Relaxed structures: Pm-3m LaMg(111) on P63/mmc Ti2AlC(0001)

4 cells of LaMg(111) on 13 of Ti2AlC(0001), with [01-1] along [7-5-20]; the film is strained by −1.8% and −1.8% in the plane and +0.9% along its normal. The learned potential PET-MAD placed the film on the substrate, for up to three pairs of terminations. DFT then relaxed up to 6 Å on each side of the interface, with the rest of the substrate held and the rest of the film rigid, and the same atoms of each slab alone.

The interface (26 Al, 26 C, 24 La, 24 Mg and 52 Ti atoms), relaxed in r2SCAN+rVV10:
152
Lattice="-3.052 10.5724 0 -7.63 -7.9293 0 0 0 40.32" pbc="T T F"
Al -7.624 -6.169 7.294
Al -6.098 -3.526 7.294
Al -7.624 -0.883 7.294
Al -4.572 -0.883 7.294
Al -1.52 -0.883 7.294
Al -9.15 1.76 7.294
Al -6.098 1.76 7.294
Al -3.046 1.76 7.294
Al -7.624 4.403 7.294
Al -4.572 4.403 7.294
Al -1.52 4.403 7.294
Al -6.098 7.046 7.294
Al -3.046 7.046 7.294
Ti -7.629 -4.406 9.527
Ti -4.577 -4.406 9.527
Ti -9.155 -1.762 9.527
Ti -6.103 -1.763 9.527
Ti -3.051 -1.762 9.527
Ti -7.629 0.881 9.527
Ti -4.577 0.881 9.527
Ti -1.525 0.881 9.527
Ti -9.155 3.524 9.527
Ti -6.103 3.524 9.527
Ti -3.051 3.524 9.527
Ti -4.577 6.167 9.527
Ti -3.051 8.81 9.527
C -6.103 -5.287 10.691
C -7.629 -2.644 10.691
C -4.577 -2.644 10.691
C -9.155 -0.001 10.691
C -6.103 -0.001 10.691
C -3.051 -0.001 10.691
C -7.629 2.642 10.691
C -4.577 2.642 10.691
C -1.525 2.642 10.691
C -6.103 5.285 10.691
C -3.051 5.285 10.691
C -4.577 7.929 10.691
C -3.051 10.572 10.691
Ti -7.629 -6.168 11.837
Ti -6.103 -3.525 11.837
Ti -7.629 -0.882 11.837
Ti -4.577 -0.881 11.837
Ti -1.525 -0.881 11.837
Ti -9.155 1.762 11.837
Ti -6.103 1.762 11.837
Ti -3.051 1.762 11.837
Ti -7.629 4.405 11.837
Ti -4.577 4.405 11.837
Ti -1.525 4.405 11.837
Ti -6.103 7.048 11.837
Ti -3.051 7.048 11.837
Al -7.63 -4.405 14.086
Al -4.578 -4.405 14.086
Al -9.156 -1.762 14.086
Al -6.104 -1.762 14.086
Al -3.052 -1.762 14.086
Al -7.63 0.881 14.086
Al -4.578 0.881 14.086
Al -1.526 0.881 14.086
Al -9.156 3.524 14.086
Al -6.104 3.524 14.086
Al -3.052 3.524 14.086
Al -4.578 6.167 14.086
Al -3.052 8.81 14.086
Ti -7.627 -6.167 16.348
Ti -4.586 -0.882 16.35
Ti -1.528 -0.88 16.349
Ti -6.11 1.772 16.347
Ti -3.058 1.769 16.348
Ti -6.115 7.047 16.35
Ti -6.106 -3.522 16.36
Ti -7.633 -0.882 16.352
Ti -9.162 1.768 16.357
Ti -7.635 4.408 16.379
Ti -4.585 4.407 16.358
Ti -1.534 4.408 16.352
Ti -3.055 7.053 16.353
C -6.108 -5.285 17.527
C -7.633 -2.636 17.509
C -4.592 -2.643 17.512
C -9.167 0.004 17.508
C -6.108 -0.001 17.515
C -3.059 0.003 17.499
C -7.636 2.65 17.526
C -1.536 2.645 17.514
C -4.582 2.654 17.51
C -6.111 5.288 17.526
C -3.057 5.285 17.507
C -4.583 7.936 17.517
C -3.052 10.57 17.508
Ti -7.649 -4.413 18.614
Ti -9.163 -1.761 18.633
Ti -3.071 -1.775 18.616
Ti -7.624 0.879 18.614
Ti -4.591 0.897 18.612
Ti -1.516 0.882 18.611
Ti -4.584 6.181 18.621
Ti -4.582 -4.391 18.672
Ti -6.108 -1.759 18.669
Ti -9.175 3.516 18.674
Ti -6.098 3.519 18.669
Ti -3.058 3.523 18.666
Ti -3.063 8.817 18.662
Mg -6.487 -3.542 21.03
Mg -3.039 0.001 21.048
Mg -8.977 1.368 21.041
Mg -4.42 4.705 21.03
Mg -7.619 4.38 21.522
La -7.792 -6.635 21.802
La -3.368 -3.148 21.813
La -9.182 -1.835 21.778
La -5.632 1.784 21.808
Mg -6.056 -1.229 23.114
Mg -2.627 3.089 23.081
Mg -3.59 8.556 23.094
La -6.816 -4.29 24.267
La -8.22 1.502 24.296
La -4.83 5.334 24.27
La -3.071 -0.059 24.424
Mg -9.151 -1.796 25.243
Mg -7.675 -7.212 25.392
Mg -3.927 -3.059 25.385
Mg -5.23 2.202 25.388
La -6.115 -0.935 26.531
La -2.3 3.03 26.531
La -7.641 4.351 26.531
La -3.826 8.316 26.531
Mg -6.878 -4.019 27.686
Mg -3.063 -0.054 27.686
Mg -8.404 1.267 27.686
Mg -4.589 5.232 27.686
La -7.643 -7.104 28.769
La -3.828 -3.139 28.769
La -9.169 -1.818 28.769
La -5.354 2.147 28.769
Mg -6.118 -0.94 30.027
Mg -2.303 3.025 30.027
Mg -7.644 4.347 30.027
Mg -3.829 8.311 30.027
La -6.883 -4.026 31.173
La -3.067 -0.062 31.173
La -8.409 1.26 31.173
La -4.593 5.225 31.173
Mg -7.646 -7.114 32.14
Mg -3.831 -3.15 32.14
Mg -9.172 -1.828 32.14
Mg -5.357 2.136 32.14
La -6.121 -0.953 33.321
La -2.306 3.011 33.321
La -7.647 4.333 33.321
La -3.832 8.298 33.321

The strained slab of Pm-3m LaMg(111) alone (24 La and 24 Mg atoms), relaxed in r2SCAN+rVV10:
48
Lattice="-3.052 10.5724 0 -7.63 -7.9293 0 0 0 25.6" pbc="T T F"
Mg -6.886 -3.969 6.646
Mg -3.059 -0.039 6.633
Mg -8.387 1.328 6.642
Mg -4.582 5.258 6.634
La -7.646 -7.063 7.632
La -3.824 -3.119 7.64
La -9.171 -1.762 7.632
La -5.334 2.175 7.645
Mg -6.111 -0.905 8.51
Mg -2.288 3.084 8.518
Mg -7.639 4.373 8.511
Mg -3.831 8.362 8.524
La -6.868 -3.981 9.889
La -3.066 -0.004 9.885
La -8.401 1.302 9.888
La -4.591 5.275 9.886
Mg -7.64 -7.063 10.976
Mg -3.822 -3.091 10.981
Mg -9.167 -1.779 10.976
Mg -5.353 2.193 10.985
La -6.116 -0.893 12.122
La -2.301 3.072 12.122
La -7.642 4.394 12.122
La -3.827 8.358 12.122
Mg -6.879 -3.976 13.277
Mg -3.064 -0.012 13.277
Mg -8.405 1.31 13.277
Mg -4.59 5.275 13.277
La -7.643 -7.061 14.36
La -3.828 -3.097 14.36
La -9.169 -1.775 14.36
La -5.354 2.189 14.36
Mg -6.118 -0.897 15.618
Mg -2.303 3.068 15.618
Mg -7.644 4.389 15.618
Mg -3.829 8.354 15.618
La -6.883 -3.984 16.764
La -3.068 -0.019 16.764
La -8.409 1.302 16.764
La -4.594 5.267 16.764
Mg -7.646 -7.072 17.731
Mg -3.831 -3.107 17.731
Mg -9.172 -1.786 17.731
Mg -5.357 2.179 17.731
La -6.121 -0.911 18.912
La -2.306 3.054 18.912
La -7.647 4.375 18.912
La -3.832 8.34 18.912

The interface (26 Al, 26 C, 24 La, 24 Mg and 52 Ti atoms), relaxed in r2SCAN+rVV10:
152
Lattice="-3.052 10.5724 0 -7.63 -7.9293 0 0 0 38.4" pbc="T T F"
Al -7.624 -6.169 6.524
Al -6.098 -3.526 6.524
Al -7.624 -0.883 6.524
Al -4.572 -0.883 6.524
Al -1.52 -0.883 6.524
Al -9.15 1.76 6.524
Al -6.098 1.76 6.524
Al -3.046 1.76 6.524
Al -7.624 4.403 6.524
Al -4.572 4.403 6.524
Al -1.52 4.403 6.524
Al -6.098 7.046 6.524
Al -3.046 7.046 6.524
Ti -7.629 -4.406 8.757
Ti -4.577 -4.406 8.757
Ti -9.155 -1.762 8.757
Ti -6.103 -1.763 8.757
Ti -3.051 -1.762 8.757
Ti -7.629 0.881 8.757
Ti -4.577 0.881 8.757
Ti -1.525 0.881 8.757
Ti -9.155 3.524 8.757
Ti -6.103 3.524 8.757
Ti -3.051 3.524 8.757
Ti -4.577 6.167 8.757
Ti -3.051 8.81 8.757
C -6.103 -5.287 9.92
C -7.629 -2.644 9.92
C -4.577 -2.644 9.92
C -9.155 -0.001 9.92
C -6.103 -0.001 9.92
C -3.051 -0.001 9.92
C -7.629 2.642 9.92
C -4.577 2.642 9.92
C -1.525 2.642 9.92
C -6.103 5.285 9.92
C -3.051 5.285 9.92
C -4.577 7.929 9.92
C -3.051 10.572 9.92
Ti -7.629 -6.168 11.066
Ti -6.103 -3.525 11.066
Ti -7.629 -0.882 11.066
Ti -4.577 -0.881 11.066
Ti -1.525 -0.881 11.066
Ti -9.155 1.762 11.066
Ti -6.103 1.762 11.066
Ti -3.051 1.762 11.066
Ti -7.629 4.405 11.066
Ti -4.577 4.405 11.066
Ti -1.525 4.405 11.066
Ti -6.103 7.048 11.066
Ti -3.051 7.048 11.066
Al -7.63 -4.405 13.316
Al -4.578 -4.405 13.316
Al -9.156 -1.762 13.316
Al -6.104 -1.762 13.316
Al -3.052 -1.762 13.316
Al -7.63 0.881 13.316
Al -4.578 0.881 13.316
Al -1.526 0.881 13.316
Al -9.156 3.524 13.316
Al -6.104 3.524 13.316
Al -3.052 3.524 13.316
Al -4.578 6.167 13.316
Al -3.052 8.81 13.316
Ti -7.635 -6.157 15.587
Ti -6.095 -3.512 15.6
Ti -7.649 -0.869 15.6
Ti -4.586 -0.879 15.585
Ti -1.53 -0.879 15.585
Ti -9.168 1.752 15.584
Ti -6.107 1.752 15.559
Ti -3.037 1.766 15.586
Ti -7.648 4.415 15.558
Ti -4.567 4.417 15.56
Ti -1.529 4.393 15.602
Ti -3.051 7.049 15.584
Ti -6.116 7.068 15.585
C -7.63 -7.922 16.736
C -6.088 -5.286 16.743
C -6.114 0.024 16.742
C -3.065 0.004 16.736
C -7.651 2.635 16.69
C -4.56 2.638 16.694
C -6.111 5.314 16.694
C -3.07 5.275 16.742
C -4.579 7.925 16.735
C -7.632 -2.639 16.758
C -4.58 -2.643 16.779
C -9.157 0.007 16.775
C -1.532 2.652 16.782
Ti -6.107 3.53 17.724
Ti -7.578 -4.4 17.875
Ti -4.553 -4.436 17.907
Ti -9.187 -1.803 17.872
Ti -3.026 -1.761 17.87
Ti -6.135 -1.712 17.874
Ti -7.618 0.928 17.905
Ti -4.586 0.897 17.864
Ti -1.545 0.855 17.864
Ti -9.145 3.521 17.864
Ti -3.099 3.52 17.909
Ti -4.59 6.163 17.866
Ti -3.068 8.835 17.868
La -4.707 -1.846 20.195
La -0.811 2.299 20.193
La -6.181 3.507 20.206
La -2.168 7.414 20.187
Mg -7.644 -2.682 20.553
Mg -3.76 1.338 20.645
Mg -9.251 2.521 20.633
Mg -5.409 6.695 20.63
La -3.122 4.491 21.85
La -5.403 -4.951 21.865
La -1.577 -0.884 21.884
La -6.809 0.397 21.886
Mg -0.834 2.19 23.348
Mg -2.32 7.53 23.346
Mg -4.567 -1.822 23.363
Mg -6.126 3.495 23.416
La -7.665 -2.653 24.086
La -3.841 1.291 24.173
La -9.19 2.629 24.16
La -5.358 6.584 24.175
Mg -5.369 -4.869 25.443
Mg -1.554 -0.904 25.443
Mg -6.895 0.417 25.443
Mg -3.08 4.382 25.443
La -4.606 -1.785 26.598
La -0.791 2.179 26.598
La -6.132 3.501 26.598
La -2.317 7.466 26.598
Mg -7.656 -2.668 27.694
Mg -3.841 1.296 27.694
Mg -9.182 2.618 27.694
Mg -5.367 6.582 27.694
La -5.367 -4.875 28.847
La -1.552 -0.911 28.847
La -6.893 0.411 28.847
La -3.078 4.376 28.847
Mg -4.598 -1.797 30.199
Mg -0.783 2.168 30.199
Mg -6.124 3.489 30.199
Mg -2.309 7.454 30.199
La -7.647 -2.681 31.087
La -3.832 1.284 31.087
La -9.173 2.606 31.087
La -5.358 6.57 31.087
Mg -5.357 -4.883 32.017
Mg -1.542 -0.918 32.017
Mg -6.883 0.403 32.017
Mg -3.068 4.368 32.017

The strained slab of Pm-3m LaMg(111) alone (24 La and 24 Mg atoms), relaxed in r2SCAN+rVV10:
48
Lattice="-3.052 10.5724 0 -7.63 -7.9293 0 0 0 25.6" pbc="T T F"
La -4.66 -1.801 6.703
La -0.8 2.215 6.701
La -6.182 3.533 6.699
La -2.353 7.427 6.7
Mg -7.689 -2.653 7.84
Mg -3.875 1.309 7.769
Mg -9.229 2.605 7.792
Mg -5.408 6.599 7.826
La -5.412 -4.893 8.905
La -1.6 -0.893 8.919
La -6.919 0.426 8.914
La -3.121 4.372 8.909
Mg -4.651 -1.807 10.047
Mg -2.352 7.461 10.04
Mg -0.829 2.182 10.055
Mg -6.168 3.504 10.055
La -7.697 -2.659 11.187
La -3.88 1.296 11.164
La -9.221 2.623 11.173
La -5.4 6.593 11.185
Mg -5.407 -4.871 12.342
Mg -1.591 -0.906 12.342
Mg -6.933 0.416 12.342
Mg -3.118 4.38 12.342
La -4.643 -1.787 13.497
La -0.829 2.178 13.497
La -6.17 3.499 13.497
La -2.354 7.464 13.497
Mg -7.693 -2.67 14.593
Mg -3.878 1.294 14.593
Mg -9.219 2.616 14.593
Mg -5.404 6.581 14.593
La -5.404 -4.877 15.746
La -1.589 -0.912 15.746
La -6.93 0.409 15.746
La -3.115 4.374 15.746
Mg -4.636 -1.799 17.098
Mg -0.821 2.166 17.098
Mg -6.162 3.488 17.098
Mg -2.347 7.452 17.098
La -7.684 -2.682 17.987
La -3.869 1.282 17.987
La -9.21 2.604 17.987
La -5.395 6.569 17.987
Mg -5.394 -4.885 18.916
Mg -1.579 -0.92 18.916
Mg -6.92 0.402 18.916
Mg -3.106 4.366 18.916

The interface (26 Al, 26 C, 24 La, 24 Mg and 52 Ti atoms), relaxed in r2SCAN+rVV10:
152
Lattice="-3.052 10.5724 0 -7.63 -7.9293 0 0 0 38.4" pbc="T T F"
Ti -7.629 -6.17 6.697
Ti -6.103 -3.527 6.697
Ti -7.629 -0.884 6.697
Ti -4.577 -0.884 6.697
Ti -1.525 -0.883 6.697
Ti -9.155 1.76 6.697
Ti -6.103 1.76 6.697
Ti -3.051 1.76 6.697
Ti -7.629 4.403 6.697
Ti -4.577 4.403 6.697
Ti -1.525 4.403 6.697
Ti -6.103 7.046 6.697
Ti -3.051 7.046 6.697
C -6.102 -5.289 7.848
C -7.628 -2.646 7.848
C -4.576 -2.646 7.848
C -9.154 -0.003 7.848
C -6.102 -0.003 7.848
C -3.05 -0.003 7.848
C -10.68 2.64 7.848
C -7.628 2.64 7.848
C -4.576 2.64 7.848
C -1.524 2.64 7.848
C -6.102 5.283 7.848
C -3.05 5.283 7.848
C -4.576 7.926 7.848
Ti -7.627 -4.408 8.996
Ti -4.575 -4.408 8.996
Ti -9.153 -1.765 8.996
Ti -6.101 -1.765 8.996
Ti -3.049 -1.765 8.996
Ti -7.627 0.878 8.996
Ti -4.575 0.878 8.996
Ti -1.523 0.878 8.996
Ti -9.153 3.522 8.996
Ti -6.101 3.522 8.996
Ti -3.049 3.522 8.996
Ti -4.575 6.165 8.996
Ti -3.049 8.808 8.996
Al -7.63 -6.167 11.255
Al -6.104 -3.524 11.255
Al -7.63 -0.881 11.255
Al -4.578 -0.881 11.255
Al -1.526 -0.881 11.255
Al -9.156 1.762 11.255
Al -6.104 1.762 11.255
Al -3.052 1.762 11.255
Al -7.63 4.405 11.255
Al -4.578 4.405 11.255
Al -1.526 4.405 11.255
Al -6.104 7.048 11.255
Al -3.052 7.048 11.255
Ti -7.639 -4.415 13.537
Ti -4.565 -4.414 13.54
Ti -9.17 -1.795 13.505
Ti -6.106 -1.752 13.536
Ti -3.072 -1.743 13.5
Ti -7.606 0.872 13.519
Ti -1.536 0.901 13.514
Ti -9.123 3.522 13.504
Ti -4.595 6.141 13.521
Ti -3.053 8.804 13.45
Ti -4.586 0.883 13.576
Ti -6.096 3.523 13.582
Ti -3.055 3.516 13.581
C -9.162 -0.012 14.59
C -10.673 2.639 14.586
C -4.586 7.932 14.588
C -6.086 -5.299 14.658
C -7.648 -2.654 14.658
C -4.578 -2.626 14.654
C -6.099 -0.032 14.744
C -3.061 0.011 14.687
C -7.61 2.639 14.695
C -1.501 2.658 14.741
C -3.061 5.266 14.699
C -4.576 2.641 14.764
C -6.129 5.29 14.751
Ti -1.508 -0.887 15.72
Ti -9.168 1.742 15.726
Ti -3.063 7.065 15.728
Ti -7.577 -6.216 15.79
Ti -6.104 -3.522 15.763
Ti -7.695 -0.901 15.789
Ti -2.986 1.753 15.85
Ti -6.095 7.115 15.793
Ti -4.544 -0.912 15.893
Ti -6.129 1.703 15.857
Ti -7.673 4.383 15.903
Ti -1.51 4.446 15.899
Ti -4.605 4.454 15.869
Al -3.062 8.817 17.674
Al -6.468 -5.03 18.055
Al -4.627 -3.046 18.067
Al -7.258 -2.439 18.072
Al -8.042 0.524 18.087
Al -1.048 0.728 18.067
Al -4.713 6.697 18.09
Al -2.081 6.21 18.25
Al -2.747 -1.322 18.266
Al -8.976 3.041 18.261
Al -3.725 1.375 18.384
Al -6.177 2.553 18.378
Al -3.945 4.063 18.444
La -5.622 -0.436 19.723
La -1.382 3.299 19.709
La -6.801 5.11 19.726
La -3.086 8.81 20.422
Mg -6.122 -3.499 20.632
Mg -2.478 0.349 20.723
Mg -7.662 1.979 20.725
Mg -3.651 5.627 20.749
La -3.049 -2.709 21.626
La -8.335 -1.246 21.605
La -4.605 2.664 21.589
La -6.947 -6.552 21.656
Mg -5.282 -0.433 23.059
Mg -1.572 3.613 23.05
Mg -6.914 4.809 23.067
Mg -3.059 8.823 23.407
La -6.114 -3.502 24.001
La -2.31 0.514 24.082
La -7.589 1.781 24.075
La -3.857 5.712 24.095
Mg -6.875 -6.583 25.304
Mg -3.06 -2.618 25.304
Mg -8.401 -1.297 25.304
Mg -4.586 2.668 25.304
La -5.349 -0.416 26.459
La -1.534 3.549 26.459
La -6.875 4.87 26.459
La -3.06 8.835 26.459
Mg -6.113 -3.502 27.555
Mg -2.298 0.462 27.555
Mg -7.639 1.784 27.555
Mg -3.824 5.749 27.555
La -6.88 -6.588 28.708
La -3.065 -2.623 28.708
La -8.406 -1.302 28.708
La -4.591 2.663 28.708
Mg -5.355 -0.428 30.06
Mg -1.54 3.536 30.06
Mg -6.881 4.858 30.06
Mg -3.066 8.823 30.06
La -6.119 -3.516 30.948
La -2.304 0.449 30.948
La -7.645 1.77 30.948
La -3.83 5.735 30.948
Mg -6.881 -6.6 31.878
Mg -3.066 -2.636 31.878
Mg -8.407 -1.314 31.878
Mg -4.592 2.65 31.878
